Relaxed structures from a DFT study of an adlayer of atomic H on Si-terminated TaSi2(10-12)

They can include metastable forms and reference structures, such as a clean host or a free molecule. Learned potentials proposed many of the starting structures, and made any amorphous part.

A slab (H27Si60Ta27), relaxed in rev-vdW-DF2 with the first 45 atoms held:
114
Lattice="14.3049 0 0 -4.6427 10.6756 0 0 0 22.5" pbc="T T F"
Si 10.787 1.638 6
Si 6.519 2.264 6.038
Si -0.298 5.197 6
Si 9.74 5.822 6.038
Si 2.923 8.755 6
Si -1.344 9.381 6.038
Si 13.721 0.529 6.488
Si 2.636 4.087 6.488
Si 5.857 7.646 6.488
Ta 8.317 0.564 6.88
Si 4.068 1.101 6.86
Ta 11.538 4.123 6.88
Si 7.289 4.66 6.86
Ta 0.454 7.681 6.88
Si 10.509 8.218 6.86
Ta 0.257 3.004 7.31
Ta 3.478 6.563 7.31
Ta 6.698 10.121 7.31
Ta 1.67 0.107 7.74
Ta 4.891 3.665 7.74
Ta 8.112 7.224 7.74
Si 9.069 3.049 7.759
Si -2.015 6.607 7.759
Si 1.205 10.166 7.759
Si 12.182 1.921 8.132
Si 1.098 5.48 8.132
Si 4.319 9.038 8.132
Si 6.761 2.045 8.581
Si 2.493 2.671 8.62
Si 9.981 5.604 8.581
Si 5.714 6.229 8.62
Si -1.103 9.162 8.581
Si 8.935 9.788 8.62
Si 9.695 0.936 9.069
Si -1.389 4.494 9.069
Si 1.831 8.053 9.069
Si 0.042 1.508 9.442
Si 3.263 5.067 9.442
Si 6.483 8.625 9.442
Ta 4.291 0.971 9.461
Ta 7.512 4.53 9.461
Ta 10.733 8.088 9.461
Ta 10.536 3.411 9.891
Ta -0.548 6.97 9.891
Ta 2.672 10.528 9.891
Ta 0.838 4.057 10.249
Ta 11.954 0.544 10.331
Si 5.017 3.437 10.313
Si 8.254 7.035 10.308
Ta 4.08 7.655 10.338
Si -2.801 10.565 10.327
Si 8.179 2.282 10.671
Si 11.383 5.85 10.713
Si 0.272 9.435 10.692
Si 9.224 9.642 11.15
Si 4.94 10.218 11.139
Si 2.732 2.443 11.179
Si 5.926 6.081 11.196
Si 1.774 6.604 11.211
Si 12.764 3.079 11.271
Si 5.684 1.34 11.722
Si 8.897 4.941 11.657
Si -2.183 8.45 11.668
Ta 0.325 1.396 11.93
Ta 6.803 8.562 12.027
Si 2.362 9.017 12.002
Si 10.34 1.88 12.111
Ta 3.52 4.817 12.119
Si -0.807 5.472 12.125
Ta 6.508 3.864 12.371
Ta 9.743 7.399 12.409
Ta 3.295 0.219 12.475
Ta 7.948 0.761 12.849
Si 1.06 4.037 12.75
Ta 0.059 7.949 12.809
Ta 11.059 4.419 12.9
Si 12.344 0.678 12.977
H 8.413 8.498 13.158
Si 4.428 8.822 13.178
H 5.147 4.807 13.324
Si 7.469 6.3 13.308
Si -3.727 9.935 13.39
Si 4.3 2.518 13.471
H 0.71 2.716 13.546
Si 8.728 3.189 13.46
H 7.126 9.921 13.5
H 6.403 7.653 13.591
H 3.254 3.744 13.718
H 3.021 1.431 13.869
Si 1.639 6.161 13.918
H -2.092 10.04 13.979
H 7.266 3.779 14.129
Si -2.738 6.856 14.106
Si 0.558 10.237 14.13
H 4.259 10.292 14.079
H 9.485 7.146 14.181
H -1.164 7.366 14.207
H 6.713 0.181 14.265
H 8.531 1.818 14.394
H 9.676 4.113 14.398
H 11.872 5.201 14.439
Si 11.952 2.482 14.495
H 0.794 8.604 14.451
Si 3.656 7.222 14.721
H 7.361 6.13 14.794
H -4.199 9.934 14.821
H 4.813 2.522 14.886
H 1.28 5.452 15.216
H 4.771 6.364 15.236
H -1.073 2.579 15.278
H 10.924 1.983 15.48
H -2.847 7.173 15.57
H 0.341 10.547 15.586
H 3.034 7.894 15.918

A slab (H27Si60Ta27), relaxed in rev-vdW-DF2 with the first 45 atoms held:
114
Lattice="14.3049 0 0 -4.6427 10.6756 0 0 0 22.5" pbc="T T F"
Si 10.787 1.638 6
Si 6.519 2.264 6.038
Si -0.298 5.197 6
Si 9.74 5.822 6.038
Si 2.923 8.755 6
Si -1.344 9.381 6.038
Si 13.721 0.529 6.488
Si 2.636 4.087 6.488
Si 5.857 7.646 6.488
Ta 8.317 0.564 6.88
Si 4.068 1.101 6.86
Ta 11.538 4.123 6.88
Si 7.289 4.66 6.86
Ta 0.454 7.681 6.88
Si 10.509 8.218 6.86
Ta 0.257 3.004 7.31
Ta 3.478 6.563 7.31
Ta 6.698 10.121 7.31
Ta 1.67 0.107 7.74
Ta 4.891 3.665 7.74
Ta 8.112 7.224 7.74
Si 9.069 3.049 7.759
Si -2.015 6.607 7.759
Si 1.205 10.166 7.759
Si 12.182 1.921 8.132
Si 1.098 5.48 8.132
Si 4.319 9.038 8.132
Si 6.761 2.045 8.581
Si 2.493 2.671 8.62
Si 9.981 5.604 8.581
Si 5.714 6.229 8.62
Si -1.103 9.162 8.581
Si 8.935 9.788 8.62
Si 9.695 0.936 9.069
Si -1.389 4.494 9.069
Si 1.831 8.053 9.069
Si 0.042 1.508 9.442
Si 3.263 5.067 9.442
Si 6.483 8.625 9.442
Ta 4.291 0.971 9.461
Ta 7.512 4.53 9.461
Ta 10.733 8.088 9.461
Ta 10.536 3.411 9.891
Ta -0.548 6.97 9.891
Ta 2.672 10.528 9.891
Ta 11.959 0.543 10.341
Si 5.019 3.435 10.335
Ta 0.838 4.064 10.262
Si 8.254 7.031 10.32
Ta 4.085 7.649 10.341
Si -2.797 10.57 10.322
Si 8.146 2.292 10.681
Si 11.392 5.848 10.72
Si 0.261 9.433 10.683
Si 9.244 9.614 11.122
Si 4.942 10.214 11.134
Si 2.74 2.467 11.213
Si 1.727 6.645 11.21
Si 12.786 3.084 11.279
Si 5.917 6.033 11.277
Si 5.696 1.32 11.68
Si 8.898 4.926 11.665
Si -2.182 8.452 11.652
Ta 0.331 1.361 11.964
Si 10.29 1.908 12.046
Ta 3.488 4.935 12.043
Ta 6.817 8.576 12.028
Si 2.352 9.026 11.992
Si -0.782 5.448 12.125
Ta 3.363 0.23 12.448
Ta 6.575 3.728 12.426
Ta 9.739 7.385 12.435
Si 1.145 3.995 12.768
Ta 0.034 7.966 12.817
Ta 7.963 0.754 12.861
Ta 11.073 4.413 12.903
Si 12.219 0.714 12.972
Si 4.429 8.744 13.125
H 8.447 8.547 13.15
Si 7.454 6.317 13.32
Si -3.574 9.884 13.415
H 13.95 0.485 13.465
H 0.765 2.644 13.536
Si 4.087 2.899 13.55
Si 8.803 3.162 13.5
H 4.619 5.617 13.496
H 7.147 9.921 13.514
H 6.428 7.751 13.626
H 3.516 1.35 13.936
H 5.709 2.846 13.916
Si 1.505 6.156 13.959
H -1.967 10.133 14.005
H 7.413 3.957 14.113
Si -2.731 6.823 14.124
H 4.244 10.169 14.075
Si 0.633 10.258 14.086
Si 3.747 6.767 14.235
H 9.392 7.124 14.195
H -1.178 7.364 14.224
H 6.781 0.2 14.296
H 8.588 1.813 14.439
H 9.741 4.138 14.406
H 11.917 5.173 14.435
H 0.812 8.626 14.445
Si 11.945 2.484 14.522
H 7.208 6.157 14.793
H -3.974 9.819 14.868
H 3.758 3.134 15.008
H 1.174 5.417 15.244
H -1.047 2.533 15.257
H 10.93 2.033 15.542
H 0.392 10.595 15.535
H 4.276 6.445 15.603
H -2.855 7.116 15.592

A slab (H27Si60Ta27), relaxed in rev-vdW-DF2 with the first 45 atoms held:
114
Lattice="14.3049 0 0 -4.6427 10.6756 0 0 0 22.5" pbc="T T F"
Si 10.787 1.638 6
Si 6.519 2.264 6.038
Si -0.298 5.197 6
Si 9.74 5.822 6.038
Si 2.923 8.755 6
Si -1.344 9.381 6.038
Si 13.721 0.529 6.488
Si 2.636 4.087 6.488
Si 5.857 7.646 6.488
Ta 8.317 0.564 6.88
Si 4.068 1.101 6.86
Ta 11.538 4.123 6.88
Si 7.289 4.66 6.86
Ta 0.454 7.681 6.88
Si 10.509 8.218 6.86
Ta 0.257 3.004 7.31
Ta 3.478 6.563 7.31
Ta 6.698 10.121 7.31
Ta 1.67 0.107 7.74
Ta 4.891 3.665 7.74
Ta 8.112 7.224 7.74
Si 9.069 3.049 7.759
Si -2.015 6.607 7.759
Si 1.205 10.166 7.759
Si 12.182 1.921 8.132
Si 1.098 5.48 8.132
Si 4.319 9.038 8.132
Si 6.761 2.045 8.581
Si 2.493 2.671 8.62
Si 9.981 5.604 8.581
Si 5.714 6.229 8.62
Si -1.103 9.162 8.581
Si 8.935 9.788 8.62
Si 9.695 0.936 9.069
Si -1.389 4.494 9.069
Si 1.831 8.053 9.069
Si 0.042 1.508 9.442
Si 3.263 5.067 9.442
Si 6.483 8.625 9.442
Ta 4.291 0.971 9.461
Ta 7.512 4.53 9.461
Ta 10.733 8.088 9.461
Ta 10.536 3.411 9.891
Ta -0.548 6.97 9.891
Ta 2.672 10.528 9.891
Ta 11.954 0.547 10.346
Si 5.025 3.436 10.306
Ta 0.847 4.067 10.283
Si 8.26 7.037 10.313
Ta 4.076 7.659 10.336
Si -2.809 10.557 10.313
Si 8.152 2.284 10.67
Si 11.398 5.849 10.728
Si 0.275 9.44 10.684
Si 9.23 9.619 11.114
Si 4.937 10.216 11.138
Si 2.722 2.441 11.169
Si 5.921 6.104 11.211
Si 1.746 6.635 11.22
Si 12.781 3.098 11.293
Si -2.167 8.433 11.633
Si 8.886 4.946 11.662
Si 5.634 1.384 11.85
Ta 0.316 1.353 11.96
Ta 3.526 4.879 12.005
Ta 6.815 8.584 12.025
Si 2.362 9.03 12.005
Si 10.269 1.943 12.058
Si -0.759 5.447 12.149
Ta 3.294 0.204 12.433
Ta 6.482 3.876 12.387
Ta 9.741 7.402 12.425
Ta 7.943 0.758 12.85
Si 1.198 3.997 12.799
Ta 0.054 7.97 12.821
Ta 11.048 4.421 12.909
Si 12.198 0.722 12.977
H 8.445 8.557 13.152
Si 4.435 8.818 13.175
H 5.031 4.772 13.305
Si 7.471 6.326 13.324
H 13.907 0.47 13.448
Si 4.073 2.663 13.385
Si -3.605 9.848 13.421
H 0.747 2.657 13.543
Si 8.693 3.205 13.481
H 7.129 9.928 13.519
H 6.415 7.693 13.597
H 3.035 1.369 13.854
Si 1.668 6.194 13.916
H -1.96 10.012 13.971
Si 0.669 10.295 14.009
Si -2.741 6.835 14.13
H 4.293 10.3 14.058
H 7.214 3.776 14.158
H 9.366 7.107 14.173
H -1.187 7.357 14.216
H 6.855 0.166 14.31
H 8.526 1.827 14.395
H 9.651 4.126 14.407
H 11.881 5.184 14.447
Si 11.905 2.488 14.529
H 0.785 8.667 14.454
Si 3.657 7.247 14.746
H 7.298 6.138 14.803
H 4.309 2.837 14.862
H -3.991 9.857 14.879
H 1.256 5.466 15.188
H -1.089 2.541 15.269
H 4.758 6.365 15.25
H 5.021 0.06 15.42
H 10.886 2.027 15.539
H -2.877 7.134 15.595
H 3.076 7.964 15.937

A slab (H27Si60Ta27), relaxed in rev-vdW-DF2 with the first 45 atoms held:
114
Lattice="14.3049 0 0 -4.6427 10.6756 0 0 0 22.5" pbc="T T F"
Si 10.787 1.638 6
Si 6.519 2.264 6.038
Si -0.298 5.197 6
Si 9.74 5.822 6.038
Si 2.923 8.755 6
Si -1.344 9.381 6.038
Si 13.721 0.529 6.488
Si 2.636 4.087 6.488
Si 5.857 7.646 6.488
Ta 8.317 0.564 6.88
Si 4.068 1.101 6.86
Ta 11.538 4.123 6.88
Si 7.289 4.66 6.86
Ta 0.454 7.681 6.88
Si 10.509 8.218 6.86
Ta 0.257 3.004 7.31
Ta 3.478 6.563 7.31
Ta 6.698 10.121 7.31
Ta 1.67 0.107 7.74
Ta 4.891 3.665 7.74
Ta 8.112 7.224 7.74
Si 9.069 3.049 7.759
Si -2.015 6.607 7.759
Si 1.205 10.166 7.759
Si 12.182 1.921 8.132
Si 1.098 5.48 8.132
Si 4.319 9.038 8.132
Si 6.761 2.045 8.581
Si 2.493 2.671 8.62
Si 9.981 5.604 8.581
Si 5.714 6.229 8.62
Si -1.103 9.162 8.581
Si 8.935 9.788 8.62
Si 9.695 0.936 9.069
Si -1.389 4.494 9.069
Si 1.831 8.053 9.069
Si 0.042 1.508 9.442
Si 3.263 5.067 9.442
Si 6.483 8.625 9.442
Ta 4.291 0.971 9.461
Ta 7.512 4.53 9.461
Ta 10.733 8.088 9.461
Ta 10.536 3.411 9.891
Ta -0.548 6.97 9.891
Ta 2.672 10.528 9.891
Ta 11.953 0.546 10.328
Si 5.016 3.455 10.323
Ta 0.85 4.072 10.348
Si 8.264 7.037 10.306
Ta 4.073 7.655 10.32
Si -2.804 10.556 10.313
Si 8.174 2.271 10.676
Si 11.401 5.848 10.719
Si 0.269 9.436 10.697
Si 2.749 2.426 11.148
Si 9.233 9.633 11.123
Si 4.945 10.218 11.129
Si 1.718 6.637 11.201
Si 12.784 3.091 11.309
Si 5.894 6.099 11.296
Si -2.178 8.437 11.649
Si 8.919 4.928 11.656
Si 5.634 1.381 11.845
Ta 0.34 1.361 11.918
Ta 6.847 8.586 12.014
Si 2.366 9.012 11.999
Si 10.349 1.883 12.114
Ta 3.438 4.937 12.121
Si -0.82 5.493 12.061
Ta 6.584 3.805 12.321
Ta 3.296 0.193 12.443
Ta 9.744 7.389 12.406
Ta 0.031 7.934 12.834
Ta 7.956 0.753 12.856
Si 1.109 3.796 12.91
Ta 11.068 4.42 12.913
Si 12.353 0.691 12.98
H 8.486 8.597 13.104
Si 4.47 8.806 13.118
H 4.937 4.442 13.277
Si 7.497 6.342 13.314
Si 4.074 2.675 13.405
Si -3.735 9.905 13.402
H 1.041 2.235 13.481
Si 8.748 3.189 13.476
H 7.122 9.934 13.486
H 6.547 7.799 13.649
H 3.078 1.355 13.873
H -2.105 10.015 13.945
H 0.151 4.224 14.007
Si 1.599 6.174 13.972
H 7.235 3.792 14.123
Si 4.001 6.712 14.079
Si -2.7 6.852 14.105
H 9.214 7.007 14.113
H 4.282 10.221 14.076
Si 0.594 10.265 14.074
H 6.774 0.147 14.278
H -1.162 7.412 14.278
H 8.547 1.815 14.405
H 9.682 4.125 14.416
H 11.913 5.212 14.437
H 0.816 8.65 14.433
Si 11.936 2.474 14.506
H 7.193 6.103 14.762
H 2.668 7.276 14.771
H -4.177 9.948 14.842
H 4.462 2.753 14.853
H -1.096 2.552 15.305
H 1.445 5.531 15.326
H 4.669 6.303 15.36
H 10.896 1.95 15.466
H 0.348 10.644 15.51
H -2.89 7.16 15.565

A slab (H33Si60Ta27), relaxed in rev-vdW-DF2 with the first 45 atoms held:
120
Lattice="14.3049 0 0 -4.6427 10.6756 0 0 0 22.5" pbc="T T F"
Si 10.787 1.638 6
Si 6.519 2.264 6.038
Si -0.298 5.197 6
Si 9.74 5.822 6.038
Si 2.923 8.755 6
Si -1.344 9.381 6.038
Si 13.721 0.529 6.488
Si 2.636 4.087 6.488
Si 5.857 7.646 6.488
Ta 8.317 0.564 6.88
Si 4.068 1.101 6.86
Ta 11.538 4.123 6.88
Si 7.289 4.66 6.86
Ta 0.454 7.681 6.88
Si 10.509 8.218 6.86
Ta 0.257 3.004 7.31
Ta 3.478 6.563 7.31
Ta 6.698 10.121 7.31
Ta 1.67 0.107 7.74
Ta 4.891 3.665 7.74
Ta 8.112 7.224 7.74
Si 9.069 3.049 7.759
Si -2.015 6.607 7.759
Si 1.205 10.166 7.759
Si 12.182 1.921 8.132
Si 1.098 5.48 8.132
Si 4.319 9.038 8.132
Si 6.761 2.045 8.581
Si 2.493 2.671 8.62
Si 9.981 5.604 8.581
Si 5.714 6.229 8.62
Si -1.103 9.162 8.581
Si 8.935 9.788 8.62
Si 9.695 0.936 9.069
Si -1.389 4.494 9.069
Si 1.831 8.053 9.069
Si 0.042 1.508 9.442
Si 3.263 5.067 9.442
Si 6.483 8.625 9.442
Ta 4.291 0.971 9.461
Ta 7.512 4.53 9.461
Ta 10.733 8.088 9.461
Ta 10.536 3.411 9.891
Ta -0.548 6.97 9.891
Ta 2.672 10.528 9.891
Ta 11.921 0.512 10.264
Ta 0.862 4.079 10.276
Si 8.294 7 10.348
Ta 4.077 7.614 10.263
Si 5.022 3.424 10.372
Si -2.819 10.539 10.37
Si 8.181 2.283 10.712
Si 11.397 5.853 10.722
Si 0.31 9.415 10.726
Si 6.055 6.041 11.132
Si 2.705 2.39 11.197
Si 12.779 3.065 11.202
Si 1.71 6.618 11.234
Si 9.198 9.577 11.168
Si 4.914 10.18 11.206
Si 5.702 1.296 11.702
Si 8.936 4.857 11.698
Si -2.169 8.406 11.656
Ta 0.231 1.369 12.027
Ta 6.716 8.516 12.027
Si 10.306 1.909 12.07
Si -0.775 5.458 12.085
Si 2.429 9.004 12.086
Ta 3.449 4.906 12.204
Ta 3.321 0.2 12.498
Ta 6.576 3.774 12.463
Ta 9.742 7.32 12.486
Si 12.224 0.285 12.785
Si 1.121 3.769 12.808
Si 4.374 7.368 12.763
Ta 7.954 0.789 12.87
Ta 11.174 4.346 12.871
Ta 0.053 7.915 12.867
H 5.168 4.963 13.021
H 8.123 8.307 13.304
Si 4.091 2.66 13.511
Si 7.363 6.333 13.454
H 3.292 8.221 13.529
H 0.064 4.614 13.587
Si -3.689 10.279 13.739
H 11.317 0.944 13.817
H 10.14 8.691 13.8
H 2.994 1.288 13.911
H 5.776 2.918 13.933
Si 8.601 3.188 14.028
H 6.789 4.745 13.995
H 3.619 4.829 14.034
H 8.979 6.466 14.025
H -2.065 9.938 13.991
Si -2.587 6.777 14.085
Si 0.605 10.334 14.144
H 12.244 3.246 14.15
H 0.909 6.788 14.177
H 4.35 10.39 14.185
H 6.764 0.25 14.32
H -1.107 7.442 14.33
Si 5.554 9.335 14.338
Si -0.764 2.291 14.359
H 10.102 3.844 14.357
H 11.929 5.218 14.444
Si 2.238 5.875 14.367
H 8.673 1.621 14.457
H 0.82 8.763 14.452
H 6.91 6.64 14.859
H 3.921 2.81 15.001
H 2.941 6.87 15.236
H -3.946 10.342 15.225
H 12.891 1.339 15.331
H -0.052 3.208 15.318
H 4.79 8.407 15.253
H 6.366 10.107 15.341
H 1.599 4.945 15.357
H 8.323 3.569 15.459
H -2.859 7.133 15.525
H 0.372 10.668 15.595

A slab (H33Si60Ta27), relaxed in rev-vdW-DF2 with the first 45 atoms held:
120
Lattice="14.3049 0 0 -4.6427 10.6756 0 0 0 22.5" pbc="T T F"
Si 10.787 1.638 6
Si 6.519 2.264 6.038
Si -0.298 5.197 6
Si 9.74 5.822 6.038
Si 2.923 8.755 6
Si -1.344 9.381 6.038
Si 13.721 0.529 6.488
Si 2.636 4.087 6.488
Si 5.857 7.646 6.488
Ta 8.317 0.564 6.88
Si 4.068 1.101 6.86
Ta 11.538 4.123 6.88
Si 7.289 4.66 6.86
Ta 0.454 7.681 6.88
Si 10.509 8.218 6.86
Ta 0.257 3.004 7.31
Ta 3.478 6.563 7.31
Ta 6.698 10.121 7.31
Ta 1.67 0.107 7.74
Ta 4.891 3.665 7.74
Ta 8.112 7.224 7.74
Si 9.069 3.049 7.759
Si -2.015 6.607 7.759
Si 1.205 10.166 7.759
Si 12.182 1.921 8.132
Si 1.098 5.48 8.132
Si 4.319 9.038 8.132
Si 6.761 2.045 8.581
Si 2.493 2.671 8.62
Si 9.981 5.604 8.581
Si 5.714 6.229 8.62
Si -1.103 9.162 8.581
Si 8.935 9.788 8.62
Si 9.695 0.936 9.069
Si -1.389 4.494 9.069
Si 1.831 8.053 9.069
Si 0.042 1.508 9.442
Si 3.263 5.067 9.442
Si 6.483 8.625 9.442
Ta 4.291 0.971 9.461
Ta 7.512 4.53 9.461
Ta 10.733 8.088 9.461
Ta 10.536 3.411 9.891
Ta -0.548 6.97 9.891
Ta 2.672 10.528 9.891
Ta 11.928 0.53 10.333
Si 5.055 3.433 10.348
Ta 0.833 4.067 10.306
Ta 4.063 7.618 10.298
Si -2.799 10.523 10.335
Si 8.272 6.979 10.36
Si 8.167 2.287 10.722
Si 11.396 5.861 10.727
Si 0.31 9.411 10.72
Si 6.006 6.014 11.134
Si 9.201 9.538 11.145
Si 2.752 2.416 11.164
Si 12.761 3.072 11.179
Si 1.712 6.629 11.246
Si 4.904 10.19 11.227
Si 5.686 1.322 11.717
Si 8.927 4.885 11.664
Si -2.169 8.412 11.672
Ta 0.284 1.365 11.979
Si -0.795 5.524 12.037
Si 10.267 1.923 12.069
Ta 6.719 8.536 12.084
Si 2.381 9.051 12.057
Ta 3.467 4.913 12.22
Ta 6.579 3.766 12.417
Ta 3.321 0.185 12.465
Ta 9.796 7.32 12.459
Si 1.162 3.798 12.795
Si 4.409 7.426 12.77
Si 12.316 0.347 12.858
Ta 7.928 0.789 12.885
Ta 11.158 4.343 12.885
Ta 0.062 7.915 12.884
H 1.198 2.22 13.424
H 4.671 5.945 13.378
H 7.727 9.429 13.433
Si 4.248 2.731 13.501
Si -3.741 10.119 13.593
Si 7.402 6.65 13.681
H 3.39 8.018 13.729
Si -1.093 2.695 13.795
H 6.849 5.092 13.782
H 3.055 1.302 13.85
H -0.096 4.064 13.867
H 9.973 8.573 13.868
H 5.913 3.137 14.018
Si 8.508 3.236 14.049
H 3.649 4.545 14.004
H 9.036 6.519 14.031
H -2.106 9.961 13.966
H 11.684 0.863 14.136
Si -2.606 6.78 14.124
H 0.893 6.806 14.25
Si 0.557 10.343 14.162
H 6.699 0.287 14.331
H 11.747 3.227 14.274
H 9.987 3.935 14.329
H -1.125 7.431 14.345
H 4.105 10.31 14.253
H 11.974 5.218 14.429
Si 2.171 5.837 14.368
Si 5.366 9.332 14.361
H 8.673 1.672 14.454
H 0.838 8.785 14.458
H 4.115 2.666 15
H -4.058 10.312 15.058
H -0.755 2.36 15.222
H 7.091 6.727 15.159
H 6.211 10.235 15.214
H 1.5 4.897 15.336
H 2.961 6.722 15.289
H 4.778 8.414 15.399
H 8.236 3.622 15.481
H -2.875 7.098 15.573
H 0.301 10.672 15.61

A slab (H33Si60Ta27), relaxed in rev-vdW-DF2 with the first 45 atoms held:
120
Lattice="14.3049 0 0 -4.6427 10.6756 0 0 0 22.5" pbc="T T F"
Si 10.787 1.638 6
Si 6.519 2.264 6.038
Si -0.298 5.197 6
Si 9.74 5.822 6.038
Si 2.923 8.755 6
Si -1.344 9.381 6.038
Si 13.721 0.529 6.488
Si 2.636 4.087 6.488
Si 5.857 7.646 6.488
Ta 8.317 0.564 6.88
Si 4.068 1.101 6.86
Ta 11.538 4.123 6.88
Si 7.289 4.66 6.86
Ta 0.454 7.681 6.88
Si 10.509 8.218 6.86
Ta 0.257 3.004 7.31
Ta 3.478 6.563 7.31
Ta 6.698 10.121 7.31
Ta 1.67 0.107 7.74
Ta 4.891 3.665 7.74
Ta 8.112 7.224 7.74
Si 9.069 3.049 7.759
Si -2.015 6.607 7.759
Si 1.205 10.166 7.759
Si 12.182 1.921 8.132
Si 1.098 5.48 8.132
Si 4.319 9.038 8.132
Si 6.761 2.045 8.581
Si 2.493 2.671 8.62
Si 9.981 5.604 8.581
Si 5.714 6.229 8.62
Si -1.103 9.162 8.581
Si 8.935 9.788 8.62
Si 9.695 0.936 9.069
Si -1.389 4.494 9.069
Si 1.831 8.053 9.069
Si 0.042 1.508 9.442
Si 3.263 5.067 9.442
Si 6.483 8.625 9.442
Ta 4.291 0.971 9.461
Ta 7.512 4.53 9.461
Ta 10.733 8.088 9.461
Ta 10.536 3.411 9.891
Ta -0.548 6.97 9.891
Ta 2.672 10.528 9.891
Ta 11.934 0.533 10.316
Ta 0.844 4.068 10.321
Ta 4.078 7.615 10.267
Si -2.803 10.525 10.337
Si 5.02 3.43 10.365
Si 8.288 7.007 10.35
Si 8.173 2.283 10.712
Si 11.398 5.86 10.717
Si 0.309 9.411 10.722
Si 6.053 6.048 11.126
Si 2.739 2.399 11.159
Si 12.761 3.082 11.182
Si 1.712 6.633 11.239
Si 9.208 9.569 11.158
Si 4.895 10.174 11.207
Si 5.702 1.305 11.697
Si 8.92 4.869 11.681
Si -2.175 8.404 11.661
Ta 0.277 1.377 11.976
Si -0.804 5.531 12.04
Ta 6.709 8.543 12.041
Si 10.288 1.92 12.083
Si 2.426 9.01 12.09
Ta 3.437 4.915 12.231
Ta 3.315 0.185 12.473
Ta 6.551 3.792 12.465
Ta 9.746 7.35 12.502
Si 1.122 3.833 12.837
Si 4.378 7.371 12.763
Si 12.239 0.296 12.866
Ta 7.949 0.799 12.874
Ta 11.145 4.361 12.879
Ta 0.049 7.925 12.877
H 5.147 4.941 13.077
H 8.133 8.288 13.299
H 1.17 2.231 13.422
Si 4.092 2.65 13.497
Si 7.342 6.346 13.451
H 3.277 8.233 13.509
Si -3.751 10.128 13.587
Si 13.154 2.606 13.788
H 3.041 1.255 13.906
H 5.778 2.907 13.93
H -0.098 4.053 13.897
H 10.065 8.547 13.917
Si 8.563 3.219 14.008
H 6.76 4.749 14.001
H 8.96 6.475 14.017
H -2.111 9.948 13.96
H 3.587 4.867 14.069
Si -2.623 6.79 14.126
Si 0.61 10.345 14.121
H 11.732 0.901 14.183
H 0.858 6.79 14.2
H 4.348 10.436 14.207
H 6.768 0.259 14.324
H 11.76 3.285 14.285
H 10.018 4.007 14.338
H -1.15 7.462 14.332
Si 5.509 9.337 14.345
H 11.974 5.23 14.411
Si 2.212 5.91 14.376
H 8.635 1.649 14.455
H 0.823 8.779 14.456
H 6.906 6.645 14.864
H 3.915 2.796 14.988
H -4.071 10.323 15.051
H -0.791 2.322 15.22
H 4.713 8.419 15.242
H 2.893 6.914 15.252
H 1.57 4.974 15.366
H 6.319 10.074 15.38
H 8.32 3.576 15.454
H 4.999 0.028 15.564
H -2.875 7.086 15.582

A slab (H33Si60Ta27), relaxed in rev-vdW-DF2 with the first 45 atoms held:
120
Lattice="14.3049 0 0 -4.6427 10.6756 0 0 0 22.5" pbc="T T F"
Si 10.787 1.638 6
Si 6.519 2.264 6.038
Si -0.298 5.197 6
Si 9.74 5.822 6.038
Si 2.923 8.755 6
Si -1.344 9.381 6.038
Si 13.721 0.529 6.488
Si 2.636 4.087 6.488
Si 5.857 7.646 6.488
Ta 8.317 0.564 6.88
Si 4.068 1.101 6.86
Ta 11.538 4.123 6.88
Si 7.289 4.66 6.86
Ta 0.454 7.681 6.88
Si 10.509 8.218 6.86
Ta 0.257 3.004 7.31
Ta 3.478 6.563 7.31
Ta 6.698 10.121 7.31
Ta 1.67 0.107 7.74
Ta 4.891 3.665 7.74
Ta 8.112 7.224 7.74
Si 9.069 3.049 7.759
Si -2.015 6.607 7.759
Si 1.205 10.166 7.759
Si 12.182 1.921 8.132
Si 1.098 5.48 8.132
Si 4.319 9.038 8.132
Si 6.761 2.045 8.581
Si 2.493 2.671 8.62
Si 9.981 5.604 8.581
Si 5.714 6.229 8.62
Si -1.103 9.162 8.581
Si 8.935 9.788 8.62
Si 9.695 0.936 9.069
Si -1.389 4.494 9.069
Si 1.831 8.053 9.069
Si 0.042 1.508 9.442
Si 3.263 5.067 9.442
Si 6.483 8.625 9.442
Ta 4.291 0.971 9.461
Ta 7.512 4.53 9.461
Ta 10.733 8.088 9.461
Ta 10.536 3.411 9.891
Ta -0.548 6.97 9.891
Ta 2.672 10.528 9.891
Ta 11.932 0.538 10.307
Ta 0.843 4.08 10.322
Ta 4.072 7.621 10.307
Si -2.796 10.528 10.335
Si 5.052 3.429 10.359
Si 8.268 6.991 10.354
Si 8.18 2.289 10.725
Si 11.39 5.858 10.713
Si 0.313 9.406 10.72
Si 9.227 9.563 11.132
Si 2.747 2.42 11.175
Si 12.774 3.1 11.193
Si 5.995 5.996 11.151
Si 1.708 6.631 11.247
Si 4.902 10.177 11.21
Si 5.701 1.302 11.688
Si 8.914 4.871 11.687
Si -2.163 8.407 11.659
Ta 0.291 1.375 11.972
Si -0.821 5.516 12.045
Si 10.288 1.907 12.066
Ta 6.73 8.538 12.055
Si 2.385 9.051 12.057
Ta 3.442 4.917 12.226
Ta 6.56 3.762 12.448
Ta 3.317 0.188 12.472
Ta 9.752 7.34 12.486
Si 12.359 0.187 12.802
Si 1.096 3.828 12.841
Si 4.438 7.494 12.801
Ta 7.939 0.785 12.876
Ta 11.141 4.356 12.873
Ta 0.057 7.908 12.884
H 8.123 8.179 13.318
H 1.157 2.249 13.416
H 4.572 5.989 13.386
Si 7.322 6.283 13.444
Si 4.188 2.701 13.5
Si -3.722 10.158 13.618
Si 12.942 2.366 13.783
H 3.027 1.278 13.874
H 0.062 4.189 13.916
H 6.391 4.834 13.907
H 3.523 8.063 13.854
H 10.073 8.587 13.881
H 5.881 2.94 13.96
H 3.696 4.478 13.975
H 8.989 6.438 13.987
H -2.085 9.949 13.97
H 11.867 1.101 14.116
Si 8.463 3.23 14.102
Si -2.626 6.798 14.119
Si 0.577 10.337 14.148
H 4.148 10.277 14.193
H 6.725 0.269 14.325
H 11.836 3.438 14.345
H 9.954 3.878 14.313
H 0.843 6.752 14.259
H -1.146 7.449 14.337
Si 5.549 9.505 14.335
H 11.934 5.237 14.42
Si 2.154 5.835 14.394
H 8.683 1.666 14.455
H 0.83 8.775 14.462
H 6.967 6.606 14.87
H 4.069 2.67 15.004
H -4.033 10.341 15.085
H -0.784 2.281 15.168
H 2.952 6.782 15.237
H 6.177 10.576 15.189
H 1.578 4.912 15.431
H 5.11 8.541 15.408
H 8.216 3.59 15.546
H 4.966 0.003 15.594
H -2.889 7.109 15.57
